Relaxed structures: P21/m HfSe3(10-1) on P213 FeSi(110)

2 cells of HfSe3(10-1) on 3 of FeSi(110), with [010] along [1-11]; the film is strained by +4.7% and +2.3% in the plane and −1.6% along its normal. The learned potential PET-MAD placed the film on the substrate, for up to three pairs of terminations. DFT then relaxed up to 6 Å on each side of the interface, with the rest of the substrate held and the rest of the film rigid, and the same atoms of each slab alone.

The interface (96 Fe, 20 Hf, 60 Se and 96 Si atoms), relaxed in r2SCAN+rVV10:
272
Lattice="4.3987 6.2207 0 -8.7973 6.2207 0 0 0 61.44" pbc="T T F"
Si -6.142 6.091 6.555
Si -1.744 6.091 6.555
Si 2.655 6.091 6.555
Si -2.653 3.682 7.149
Si 1.746 3.682 7.149
Fe -3.933 5.555 7.129
Fe 0.466 5.555 7.129
Si -2.653 9.903 7.149
Fe -3.933 11.775 7.129
Fe -0.473 3.19 7.78
Fe -4.872 9.41 7.78
Fe -0.473 9.41 7.78
Fe -7.068 7.746 7.94
Fe -2.67 7.746 7.94
Fe 1.729 7.746 7.94
Si -0.42 1.023 8.465
Si -4.818 7.244 8.465
Si -0.42 7.244 8.465
Fe -6.097 5.338 8.688
Fe -1.699 5.338 8.688
Fe 2.7 5.338 8.688
Si -3.991 4.687 9.216
Si 0.408 4.687 9.216
Si -3.991 10.908 9.216
Si -1.794 3.083 9.588
Si -6.192 9.303 9.588
Si -1.793 9.303 9.588
Fe 0.481 2.402 10.155
Si -6.997 6.806 10.161
Si -2.598 6.806 10.161
Si 1.801 6.806 10.161
Fe -3.917 8.622 10.155
Fe 0.481 8.622 10.155
Fe -4.89 6.226 10.871
Fe -0.491 6.226 10.871
Fe 3.907 6.226 10.871
Fe -2.691 4.657 11.037
Fe 1.708 4.657 11.037
Fe -2.691 10.878 11.037
Fe -1.706 2.252 11.714
Si -4.803 4.094 11.717
Si -0.405 4.094 11.717
Fe -6.105 8.473 11.714
Fe -1.706 8.473 11.714
Si -4.803 10.314 11.717
Si 0.401 1.555 12.278
Si -3.997 7.776 12.278
Si 0.401 7.776 12.278
Si -6.197 6.221 12.698
Si -1.798 6.221 12.698
Si 2.601 6.221 12.698
Si -2.601 3.678 13.265
Si 1.798 3.678 13.265
Fe -3.902 5.518 13.265
Fe 0.497 5.518 13.265
Si -2.601 9.899 13.265
Fe -3.902 11.739 13.265
Fe -0.497 3.11 13.968
Fe -4.895 9.331 13.968
Fe -0.497 9.331 13.968
Fe -7.095 7.776 14.118
Fe -2.696 7.776 14.118
Fe 1.703 7.776 14.118
Si -0.401 0.988 14.82
Fe -6.101 5.368 14.82
Fe -1.703 5.368 14.82
Fe 2.696 5.368 14.82
Si -4.8 7.208 14.82
Si -0.401 7.208 14.82
Si -3.997 4.665 15.388
Si 0.401 4.665 15.388
Si -3.997 10.886 15.388
Si -1.798 3.11 15.808
Si -6.197 9.331 15.808
Si -1.798 9.331 15.808
Fe 0.497 2.408 16.375
Si -6.999 6.788 16.375
Si -2.601 6.788 16.375
Si 1.798 6.788 16.375
Fe -3.902 8.629 16.375
Fe 0.497 8.629 16.375
Fe -4.895 6.221 17.078
Fe -0.497 6.221 17.078
Fe 3.902 6.221 17.078
Fe -2.696 4.665 17.228
Fe 1.703 4.665 17.228
Fe -2.696 10.886 17.228
Fe -1.703 2.257 17.931
Si -4.8 4.098 17.931
Si -0.401 4.098 17.931
Fe -6.101 8.478 17.931
Fe -1.703 8.478 17.931
Si -4.8 10.319 17.931
Si 0.401 1.555 18.498
Si -3.997 7.776 18.498
Si 0.401 7.776 18.498
Si -6.197 6.221 18.918
Si -1.798 6.221 18.918
Si 2.601 6.221 18.918
Si -2.601 3.678 19.486
Si 1.798 3.678 19.486
Fe -3.902 5.518 19.486
Fe 0.497 5.518 19.486
Si -2.601 9.899 19.486
Fe -3.902 11.739 19.486
Fe -0.497 3.11 20.188
Fe -4.895 9.331 20.188
Fe -0.497 9.331 20.188
Fe -7.095 7.776 20.339
Fe -2.696 7.776 20.339
Fe 1.703 7.776 20.339
Si -0.401 0.988 21.041
Fe -6.101 5.368 21.041
Fe -1.703 5.368 21.041
Fe 2.696 5.368 21.041
Si -4.8 7.208 21.041
Si -0.401 7.208 21.041
Si -3.997 4.665 21.609
Si 0.401 4.665 21.609
Si -3.997 10.886 21.609
Si -1.798 3.11 22.029
Si -6.197 9.331 22.029
Si -1.798 9.331 22.029
Fe 0.497 2.408 22.596
Si -6.999 6.788 22.596
Si -2.601 6.788 22.596
Si 1.798 6.788 22.596
Fe -3.902 8.629 22.596
Fe 0.497 8.629 22.596
Fe -4.895 6.221 23.298
Fe -0.497 6.221 23.298
Fe 3.902 6.221 23.298
Fe -2.696 4.665 23.449
Fe 1.703 4.665 23.449
Fe -2.696 10.886 23.449
Fe -1.703 2.257 24.151
Si -4.8 4.098 24.151
Si -0.401 4.098 24.151
Fe -6.101 8.478 24.151
Fe -1.703 8.478 24.151
Si -4.8 10.319 24.151
Si 0.401 1.555 24.719
Si -3.997 7.776 24.719
Si 0.401 7.776 24.719
Si -6.197 6.221 25.139
Si -1.798 6.221 25.139
Si 2.601 6.221 25.139
Si -2.602 3.682 25.704
Si 1.794 3.675 25.716
Fe -3.905 5.526 25.693
Fe 0.49 5.522 25.688
Si -2.608 9.901 25.71
Fe -3.9 11.739 25.697
Fe -0.491 3.105 26.395
Fe -4.895 9.334 26.407
Fe -0.501 9.336 26.397
Fe 1.708 7.773 26.55
Fe -7.088 7.77 26.564
Fe -2.699 7.774 26.557
Fe -1.703 5.377 27.24
Fe 2.684 5.354 27.23
Si -0.378 0.961 27.277
Fe -6.118 5.373 27.273
Si -4.804 7.199 27.292
Si -0.393 7.199 27.258
Si -3.996 4.699 27.799
Si 0.409 4.686 27.806
Si -4 10.924 27.845
Si -1.803 3.081 28.211
Si -1.834 9.324 28.216
Si -6.172 9.311 28.275
Fe 0.512 2.446 28.799
Fe -3.917 8.638 28.809
Fe 0.494 8.649 28.767
Si -2.583 6.8 28.861
Si 1.803 6.808 28.874
Si -6.996 6.768 28.976
Fe 3.897 6.253 29.424
Fe -4.866 6.206 29.541
Fe -0.491 6.231 29.494
Fe -2.684 4.652 29.579
Fe 1.688 4.677 29.607
Fe -2.72 10.823 29.68
Si -4.832 4.069 30.174
Si -0.544 4.062 30.192
Fe -1.739 8.526 30.381
Si -4.916 10.453 30.404
Fe -1.839 2.286 30.484
Fe -6.061 8.535 30.457
Si 0.256 1.518 30.818
Si -3.954 7.801 30.918
Si 0.331 7.852 30.881
Se -3.619 5.411 31.619
Se 0.657 5.442 31.571
Se -2.613 10.09 31.919
Se -7.239 8.236 32.661
Se -1.822 2.241 32.865
Se 3.626 5.355 32.958
Hf -4.714 9.033 33.526
Hf -7.037 5.68 34.009
Se -0.567 5.959 34.677
Se -4.803 6.662 34.693
Hf 1.973 6.503 34.833
Hf -0.278 3.426 34.872
Se -2.93 2.951 35.107
Se -2.757 9.656 35.168
Se 2.324 3.837 35.507
Se 0.163 0.808 35.615
Se -0.359 3.439 37.584
Se 1.84 6.549 37.584
Se -3.985 3.73 37.864
Se -1.785 6.84 37.864
Se -6.111 7.544 37.882
Se -3.911 10.654 37.882
Hf 0.015 0.831 38.362
Hf 2.214 3.941 38.362
Hf -2.049 4.647 39.591
Hf 0.15 7.757 39.591
Se -4.731 4.153 40.066
Se -2.532 7.264 40.066
Se -6.838 7.968 40.085
Se -4.639 11.079 40.085
Se -1.677 2.036 40.367
Se 0.523 5.146 40.367
Se -2.212 4.749 42.429
Se -0.012 7.86 42.429
Se 0.834 2.633 42.726
Se -5.837 5.04 42.709
Se 3.033 5.744 42.726
Se -3.638 8.15 42.709
Hf -1.838 2.141 43.206
Hf 0.362 5.251 43.206
Hf -3.902 5.957 44.436
Hf -1.703 9.067 44.436
Se 0.107 3.058 44.93
Se -6.584 5.463 44.911
Se 2.306 6.168 44.93
Se -4.385 8.574 44.911
Se -3.53 3.346 45.212
Se -1.33 6.456 45.212
Se -4.065 6.059 47.273
Se -1.865 9.17 47.273
Se -1.019 3.943 47.571
Se -7.69 6.35 47.554
Se 1.18 7.054 47.571
Se -5.491 9.46 47.554
Hf -3.69 3.451 48.051
Hf -1.491 6.561 48.051
Hf -5.755 7.267 49.28
Hf -3.555 10.377 49.28
Se 0.36 0.553 49.755
Se 2.56 3.663 49.755
Se -1.746 4.368 49.774
Se 0.453 7.478 49.774
Se -5.382 4.656 50.057
Se -3.183 7.766 50.057
Se -5.919 7.372 52.063
Se -3.72 10.482 52.063
Se -0.829 1.449 52.493
Se 1.371 4.559 52.493
Se -2.903 5.253 52.59
Se -0.704 8.364 52.59
Hf -5.592 4.808 52.96
Hf -3.393 7.918 52.96
Hf 1.334 2.243 54.011
Hf 3.533 5.354 54.011
Se -3.748 5.826 54.707
Se -1.549 8.937 54.707
Se -1.3 1.768 54.786
Se 0.899 4.879 54.786
Se -7.247 5.978 54.963
Se -5.048 9.088 54.963

The strained slab of P21/m HfSe3(10-1) alone (20 Hf and 60 Se atoms), relaxed in r2SCAN+rVV10:
80
Lattice="4.3987 6.2207 0 -8.7973 6.2207 0 0 0 35.84" pbc="T T F"
Se 1.481 2.12 6.773
Se 3.681 5.23 6.773
Se -4.475 6.332 6.929
Se -2.275 9.442 6.929
Se -1.996 2.249 7.045
Se 0.203 5.36 7.045
Hf -7.098 5.853 7.735
Hf -4.899 8.964 7.734
Hf -0.158 3.279 8.789
Hf 2.042 6.389 8.789
Se -2.85 2.844 9.159
Se -0.65 5.954 9.159
Se -4.921 6.644 9.233
Se -2.721 9.754 9.232
Se 0.166 0.718 9.685
Se 2.366 3.829 9.685
Se -0.363 3.426 11.688
Se 1.837 6.537 11.688
Se -3.988 3.717 11.968
Se -1.789 6.827 11.968
Se -6.115 7.531 11.986
Se -3.915 10.641 11.986
Hf 0.011 0.818 12.466
Hf 2.211 3.928 12.466
Hf -2.053 4.634 13.695
Hf 0.146 7.744 13.695
Se -4.735 4.141 14.17
Se -2.536 7.251 14.17
Se -6.842 7.956 14.189
Se -4.642 11.066 14.189
Se -1.68 2.023 14.471
Se 0.519 5.133 14.471
Se -2.215 4.736 16.533
Se -0.016 7.847 16.533
Se 0.83 2.62 16.83
Se -5.841 5.027 16.813
Se 3.029 5.731 16.83
Se -3.642 8.137 16.813
Hf -1.841 2.128 17.31
Hf 0.358 5.238 17.31
Hf -3.906 5.944 18.54
Hf -1.706 9.054 18.54
Se 0.103 3.045 19.034
Se -6.588 5.451 19.015
Se 2.302 6.155 19.034
Se -4.388 8.561 19.015
Se -3.533 3.333 19.316
Se -1.334 6.443 19.316
Se -4.068 6.046 21.377
Se -1.869 9.157 21.377
Se -1.023 3.931 21.675
Se -7.694 6.337 21.658
Se 1.176 7.041 21.675
Se -5.495 9.448 21.658
Hf -3.694 3.438 22.155
Hf -1.495 6.548 22.155
Hf -5.758 7.254 23.384
Hf -3.559 10.364 23.384
Se 0.357 0.54 23.86
Se 2.556 3.65 23.86
Se -1.75 4.355 23.878
Se 0.45 7.465 23.878
Se -5.386 4.643 24.161
Se -3.187 7.753 24.161
Se -5.923 7.359 26.167
Se -3.723 10.469 26.167
Se -0.832 1.436 26.597
Se 1.367 4.547 26.597
Se -2.907 5.24 26.695
Se -0.707 8.351 26.695
Hf -5.596 4.795 27.064
Hf -3.396 7.905 27.064
Hf 1.33 2.23 28.114
Hf 3.529 5.341 28.114
Se -3.752 5.813 28.811
Se -1.552 8.924 28.811
Se -1.304 1.756 28.89
Se 0.895 4.866 28.89
Se -7.251 5.965 29.067
Se -5.052 9.075 29.067
